Relaxed structures: R-3m CdCl2(0001) on P4mm PbTiO3(100)

6 cells of CdCl2(0001) on 5 of PbTiO3(100), with [1-210] along [010]; the film is strained by +3.6% and +1.4% in the plane and −2.4% along its normal. The learned potential PET-MAD placed the film on the substrate, for up to three pairs of terminations. DFT then relaxed up to 6 Å on each side of the interface, with the rest of the substrate held and the rest of the film rigid, and the same atoms of each slab alone.

The interface (24 Cd, 48 Cl, 75 O, 25 Pb and 25 Ti atoms), relaxed in r2SCAN+rVV10:
197
Lattice="3.8953 0 0 0 20.6647 0 0 0 53.76" pbc="T T F"
O 0.003 2.51 6.611
O 0.003 6.643 6.611
O 0.003 10.776 6.611
O 0.003 14.909 6.611
O 0.003 19.042 6.611
O 1.948 0.468 6.721
O 1.948 4.601 6.721
O 1.948 8.734 6.721
O 1.948 12.867 6.721
O 1.948 16.999 6.721
Ti 1.946 2.236 6.799
Ti 1.946 6.369 6.799
Ti 1.946 10.502 6.799
Ti 1.946 14.635 6.799
Ti 1.946 18.768 6.799
Pb 0 0.076 8.464
Pb 0 4.209 8.464
Pb 0 8.342 8.464
Pb 0 12.475 8.464
Pb 0 16.608 8.464
O 1.948 2.512 8.609
O 1.948 6.645 8.609
O 1.948 10.778 8.609
O 1.948 14.911 8.609
O 1.948 19.044 8.609
O 1.946 0.462 10.575
Ti 1.941 2.227 10.595
O 0.001 2.549 10.572
O 1.946 4.594 10.575
Ti 1.941 6.36 10.595
O 0.001 6.682 10.572
O 1.946 8.727 10.575
Ti 1.941 10.492 10.595
O 0.001 10.815 10.572
O 1.946 12.86 10.575
Ti 1.941 14.626 10.595
O 0.001 14.948 10.572
O 1.946 16.993 10.575
Ti 1.941 18.758 10.595
O 0.001 19.081 10.572
Pb 0 0.016 12.508
O 1.948 2.542 12.508
Pb 0 4.149 12.508
O 1.948 6.676 12.508
Pb 0 8.282 12.508
O 1.948 10.808 12.508
Pb 0 12.415 12.508
O 1.948 14.941 12.508
Pb 0 16.548 12.508
O 1.948 19.074 12.508
O 1.948 0.443 14.456
Ti 1.948 2.231 14.456
O 0 2.542 14.456
O 1.948 4.576 14.456
Ti 1.948 6.364 14.456
O 0 6.676 14.456
O 1.948 8.709 14.456
Ti 1.948 10.496 14.456
O 0 10.808 14.456
O 1.948 12.842 14.456
Ti 1.948 14.629 14.456
O 0 14.941 14.456
O 1.948 16.975 14.456
Ti 1.948 18.762 14.456
O 0 19.074 14.456
Pb 0 0.016 16.403
O 1.948 2.542 16.403
Pb 0 4.149 16.403
O 1.948 6.676 16.403
Pb 0 8.282 16.403
O 1.948 10.808 16.403
Pb 0 12.415 16.403
O 1.948 14.941 16.403
Pb 0 16.548 16.403
O 1.948 19.074 16.403
O 1.948 0.443 18.351
Ti 1.948 2.231 18.351
O 0 2.542 18.351
O 1.948 4.576 18.351
Ti 1.948 6.364 18.351
O 0 6.676 18.351
O 1.948 8.709 18.351
Ti 1.948 10.496 18.351
O 0 10.808 18.351
O 1.948 12.842 18.351
Ti 1.948 14.629 18.351
O 0 14.941 18.351
O 1.948 16.975 18.351
Ti 1.948 18.762 18.351
O 0 19.074 18.351
O 1.947 2.566 20.281
Pb 0 4.134 20.259
O 1.948 6.677 20.29
Pb 3.895 8.253 20.268
O 1.947 10.816 20.28
Pb 3.894 12.389 20.26
O 1.949 14.957 20.288
Pb 0.002 16.525 20.265
O 1.947 19.073 20.285
Pb 0 20.646 20.262
O 3.895 2.577 22.247
O 3.893 10.827 22.232
O 3.895 19.095 22.242
O 1.947 0.435 22.252
Ti 1.948 2.218 22.273
O 1.945 4.566 22.297
Ti 1.947 6.35 22.301
O 0 6.704 22.266
O 1.946 8.687 22.28
Ti 1.945 10.469 22.279
O 1.952 12.832 22.27
Ti 1.951 14.616 22.292
O 0.003 14.971 22.26
O 1.947 16.959 22.305
Ti 1.948 18.743 22.298
O 1.946 2.551 24.127
Pb 0.005 3.95 24.126
Pb 3.894 8.097 24.137
O 1.943 10.837 24.12
Pb 3.884 12.236 24.089
O 1.954 14.95 24.149
Pb 0.012 16.352 24.136
O 1.946 19.129 24.138
Pb 3.894 20.537 24.084
O 1.948 6.707 24.154
Cl 0.132 6.601 27.332
Cl 2.089 10.047 27.344
Cl 2.087 3.156 27.387
Cl 0.14 13.513 27.38
Cl 2.078 16.94 27.388
Cl 0.14 20.373 27.443
Cd 2.083 5.466 28.726
Cd 0.138 8.905 28.731
Cd 2.088 12.338 28.747
Cd 0.138 2.034 28.804
Cd 0.134 15.788 28.784
Cd 2.084 19.216 28.803
Cl 0.138 4.34 30.134
Cl 2.082 7.753 30.108
Cl 0.141 11.195 30.122
Cl 2.084 14.629 30.146
Cl 2.085 0.871 30.165
Cl 0.134 18.069 30.174
Cl 0.138 2.051 33.034
Cl 2.085 5.495 33.034
Cl 0.138 8.939 33.034
Cl 2.085 12.383 33.034
Cl 0.138 15.827 33.034
Cl 2.085 19.271 33.034
Cd 2.085 0.903 34.425
Cd 0.137 4.347 34.425
Cd 2.085 7.792 34.425
Cd 0.137 11.236 34.425
Cd 2.085 14.68 34.425
Cd 0.137 18.124 34.425
Cl 2.085 3.199 35.815
Cl 0.137 6.643 35.815
Cl 2.085 10.087 35.815
Cl 0.137 13.532 35.815
Cl 2.085 16.976 35.815
Cl 0.137 20.42 35.815
Cl 2.085 0.903 38.686
Cl 0.138 4.347 38.686
Cl 2.085 7.791 38.686
Cl 0.138 11.235 38.686
Cl 2.085 14.679 38.686
Cl 0.138 18.123 38.686
Cd 2.085 3.199 40.077
Cd 0.137 6.644 40.077
Cd 2.085 10.088 40.077
Cd 0.137 13.532 40.077
Cd 2.085 16.976 40.077
Cd 0.137 20.42 40.077
Cl 0.137 2.051 41.467
Cl 2.085 5.495 41.467
Cl 0.137 8.939 41.467
Cl 2.085 12.383 41.467
Cl 0.137 15.828 41.467
Cl 2.085 19.272 41.467
Cl 2.08 3.235 44.377
Cl 0.133 6.679 44.377
Cl 2.08 10.123 44.377
Cl 0.133 13.567 44.377
Cl 2.08 17.011 44.377
Cl 0.133 20.455 44.377
Cd 0.132 2.089 45.768
Cd 2.079 5.533 45.768
Cd 0.132 8.977 45.768
Cd 2.079 12.422 45.768
Cd 0.132 15.866 45.768
Cd 2.079 19.31 45.768
Cl 2.078 0.943 47.165
Cl 0.131 4.387 47.165
Cl 2.078 7.831 47.165
Cl 0.131 11.275 47.165
Cl 2.078 14.72 47.165
Cl 0.131 18.164 47.165

The strained slab of R-3m CdCl2(0001) alone (24 Cd and 48 Cl atoms), relaxed in r2SCAN+rVV10:
72
Lattice="3.8953 0 0 0 20.6647 0 0 0 33.6" pbc="T T F"
Cl 2.085 3.14 6.875
Cl 0.138 6.585 6.875
Cl 2.085 10.029 6.875
Cl 0.138 13.473 6.875
Cl 2.085 16.917 6.875
Cl 0.138 20.361 6.875
Cd 0.139 1.996 8.27
Cd 2.086 5.441 8.27
Cd 0.139 8.885 8.27
Cd 2.086 12.329 8.27
Cd 0.139 15.773 8.27
Cd 2.086 19.217 8.27
Cl 2.086 0.849 9.656
Cl 0.138 4.294 9.656
Cl 2.086 7.738 9.656
Cl 0.138 11.182 9.656
Cl 2.086 14.626 9.656
Cl 0.138 18.07 9.656
Cl 0.14 2.034 12.594
Cl 2.088 5.479 12.594
Cl 0.14 8.923 12.594
Cl 2.088 12.367 12.594
Cl 0.14 15.811 12.594
Cl 2.088 19.255 12.594
Cd 2.087 0.887 13.985
Cd 0.139 4.331 13.985
Cd 2.087 7.775 13.985
Cd 0.139 11.219 13.985
Cd 2.087 14.663 13.985
Cd 0.139 18.107 13.985
Cl 2.087 3.183 15.374
Cl 0.14 6.627 15.374
Cl 2.087 10.071 15.374
Cl 0.14 13.515 15.374
Cl 2.087 16.959 15.374
Cl 0.14 20.403 15.374
Cl 2.088 0.886 18.246
Cl 0.14 4.33 18.246
Cl 2.088 7.775 18.246
Cl 0.14 11.219 18.246
Cl 2.088 14.663 18.246
Cl 0.14 18.107 18.246
Cd 2.087 3.183 19.637
Cd 0.139 6.627 19.637
Cd 2.087 10.071 19.637
Cd 0.139 13.515 19.637
Cd 2.087 16.959 19.637
Cd 0.139 20.403 19.637
Cl 0.14 2.035 21.027
Cl 2.087 5.479 21.027
Cl 0.14 8.923 21.027
Cl 2.087 12.367 21.027
Cl 0.14 15.811 21.027
Cl 2.087 19.255 21.027
Cl 2.083 3.218 23.937
Cl 0.135 6.662 23.937
Cl 2.083 10.107 23.937
Cl 0.135 13.551 23.937
Cl 2.083 16.995 23.937
Cl 0.135 20.439 23.937
Cd 0.134 2.073 25.328
Cd 2.082 5.517 25.328
Cd 0.134 8.961 25.328
Cd 2.082 12.405 25.328
Cd 0.134 15.849 25.328
Cd 2.082 19.293 25.328
Cl 2.081 0.926 26.725
Cl 0.133 4.371 26.725
Cl 2.081 7.815 26.725
Cl 0.133 11.259 26.725
Cl 2.081 14.703 26.725
Cl 0.133 18.147 26.725

The interface (24 Cd, 48 Cl, 75 O, 25 Pb and 25 Ti atoms), relaxed in r2SCAN+rVV10:
197
Lattice="3.8953 0 0 0 20.6647 0 0 0 53.76" pbc="T T F"
O 1.945 2.581 6.824
Pb 0.01 3.959 6.836
O 1.945 6.714 6.824
Pb 0.01 8.092 6.836
O 1.945 10.847 6.824
Pb 0.01 12.225 6.836
O 1.945 14.98 6.824
Pb 0.01 16.358 6.836
O 1.945 19.113 6.824
Pb 0.01 20.491 6.836
O 1.941 0.439 8.685
Ti 1.952 2.214 8.672
O 3.893 2.579 8.704
O 1.941 4.572 8.685
Ti 1.952 6.347 8.672
O 3.893 6.712 8.704
O 1.941 8.704 8.685
Ti 1.952 10.479 8.672
O 3.893 10.844 8.704
O 1.941 12.838 8.685
Ti 1.952 14.613 8.672
O 3.893 14.977 8.704
O 1.941 16.97 8.685
Ti 1.952 18.745 8.672
O 3.893 19.11 8.704
O 1.944 2.558 10.676
Pb 0.008 4.118 10.7
O 1.944 6.691 10.676
Pb 0.008 8.251 10.7
O 1.944 10.824 10.676
Pb 0.008 12.384 10.7
O 1.944 14.957 10.676
Pb 0.008 16.517 10.7
O 1.944 19.09 10.676
Pb 0.008 20.65 10.7
O 1.948 0.443 12.61
Ti 1.948 2.231 12.61
O 0 2.542 12.61
O 1.948 4.576 12.61
Ti 1.948 6.364 12.61
O 0 6.676 12.61
O 1.948 8.709 12.61
Ti 1.948 10.496 12.61
O 0 10.808 12.61
O 1.948 12.842 12.61
Ti 1.948 14.629 12.61
O 0 14.941 12.61
O 1.948 16.975 12.61
Ti 1.948 18.762 12.61
O 0 19.074 12.61
Pb 0 0.016 14.558
O 1.948 2.542 14.558
Pb 0 4.149 14.558
O 1.948 6.676 14.558
Pb 0 8.282 14.558
O 1.948 10.808 14.558
Pb 0 12.415 14.558
O 1.948 14.941 14.558
Pb 0 16.548 14.558
O 1.948 19.074 14.558
O 1.948 0.443 16.505
Ti 1.948 2.231 16.505
O 0 2.542 16.505
O 1.948 4.576 16.505
Ti 1.948 6.364 16.505
O 0 6.676 16.505
O 1.948 8.709 16.505
Ti 1.948 10.496 16.505
O 0 10.808 16.505
O 1.948 12.842 16.505
Ti 1.948 14.629 16.505
O 0 14.941 16.505
O 1.948 16.975 16.505
Ti 1.948 18.762 16.505
O 0 19.074 16.505
Pb 0 0.016 18.453
O 1.948 2.542 18.453
Pb 0 4.149 18.453
O 1.948 6.676 18.453
Pb 0 8.282 18.453
O 1.948 10.808 18.453
Pb 0 12.415 18.453
O 1.948 14.941 18.453
Pb 0 16.548 18.453
O 1.948 19.074 18.453
O 1.944 0.473 20.4
Ti 1.946 2.25 20.379
O 3.888 2.535 20.397
O 1.946 4.571 20.385
Ti 1.947 6.331 20.352
O 0.006 6.677 20.382
O 1.949 8.741 20.392
Ti 1.95 10.516 20.37
O 3.89 10.807 20.406
O 1.943 12.844 20.396
Ti 1.944 14.613 20.371
O 3.894 14.931 20.385
O 1.948 16.995 20.398
Ti 1.948 18.756 20.357
O 0.001 19.089 20.399
O 1.971 6.675 22.308
O 1.951 19.104 22.331
Pb 0.005 0.107 22.409
O 1.923 2.491 22.389
Pb 0.009 8.348 22.365
O 1.927 10.755 22.383
O 1.946 14.898 22.36
Pb 3.891 16.638 22.524
Pb 3.881 4.227 22.597
Pb 3.888 12.461 22.552
Ti 1.947 6.442 24.125
Ti 1.951 18.819 24.134
Ti 1.934 2.211 24.205
O 1.948 4.661 24.238
O 0.038 6.673 24.226
Ti 1.953 10.444 24.194
Ti 1.938 14.651 24.164
O 1.957 17.039 24.175
O 1.928 0.456 24.296
O 1.96 8.685 24.253
O 1.923 12.886 24.255
O 0.01 19.049 24.296
O 3.852 2.526 24.359
O 3.86 10.769 24.361
O 3.893 14.951 24.357
Cl 1.4 2.932 27.101
Cl 3.068 6.467 27.112
Cl 1.346 10.003 27.127
Cl 3.232 13.393 27.23
Cl 3.226 20.155 27.234
Cl 1.274 16.781 27.266
Cd 3.291 1.8 28.501
Cd 1.233 5.286 28.474
Cd 3.204 8.787 28.477
Cd 1.299 12.252 28.592
Cd 3.229 15.651 28.636
Cd 1.277 19.063 28.657
Cl 3.26 4.147 29.844
Cl 1.198 7.618 29.839
Cl 3.258 11.03 29.929
Cl 1.301 0.743 29.954
Cl 1.283 14.494 30.025
Cl 3.227 17.933 30.043
Cl 3.227 1.906 32.841
Cl 1.28 5.351 32.841
Cl 3.227 8.795 32.841
Cl 1.28 12.239 32.841
Cl 3.227 15.683 32.841
Cl 1.28 19.127 32.841
Cd 1.279 0.759 34.231
Cd 3.227 4.203 34.231
Cd 1.279 7.647 34.231
Cd 3.227 11.091 34.231
Cd 1.279 14.535 34.231
Cd 3.227 17.98 34.231
Cl 1.279 3.055 35.621
Cl 3.227 6.499 35.621
Cl 1.279 9.943 35.621
Cl 3.227 13.387 35.621
Cl 1.279 16.831 35.621
Cl 3.227 20.275 35.621
Cl 1.28 0.758 38.493
Cl 3.227 4.203 38.493
Cl 1.28 7.647 38.493
Cl 3.227 11.091 38.493
Cl 1.28 14.535 38.493
Cl 3.227 17.979 38.493
Cd 1.279 3.055 39.883
Cd 3.227 6.499 39.883
Cd 1.279 9.943 39.883
Cd 3.227 13.387 39.883
Cd 1.279 16.831 39.883
Cd 3.227 20.276 39.883
Cl 3.227 1.907 41.273
Cl 1.279 5.351 41.273
Cl 3.227 8.795 41.273
Cl 1.279 12.239 41.273
Cl 3.227 15.683 41.273
Cl 1.279 19.127 41.273
Cl 1.275 3.091 44.183
Cl 3.222 6.535 44.183
Cl 1.275 9.979 44.183
Cl 3.222 13.423 44.183
Cl 1.275 16.867 44.183
Cl 3.222 20.311 44.183
Cd 3.221 1.945 45.575
Cd 1.274 5.389 45.575
Cd 3.221 8.833 45.575
Cd 1.274 12.277 45.575
Cd 3.221 15.721 45.575
Cd 1.274 19.165 45.575
Cl 1.272 0.799 46.971
Cl 3.22 4.243 46.971
Cl 1.272 7.687 46.971
Cl 3.22 11.131 46.971
Cl 1.272 14.575 46.971
Cl 3.22 18.019 46.971
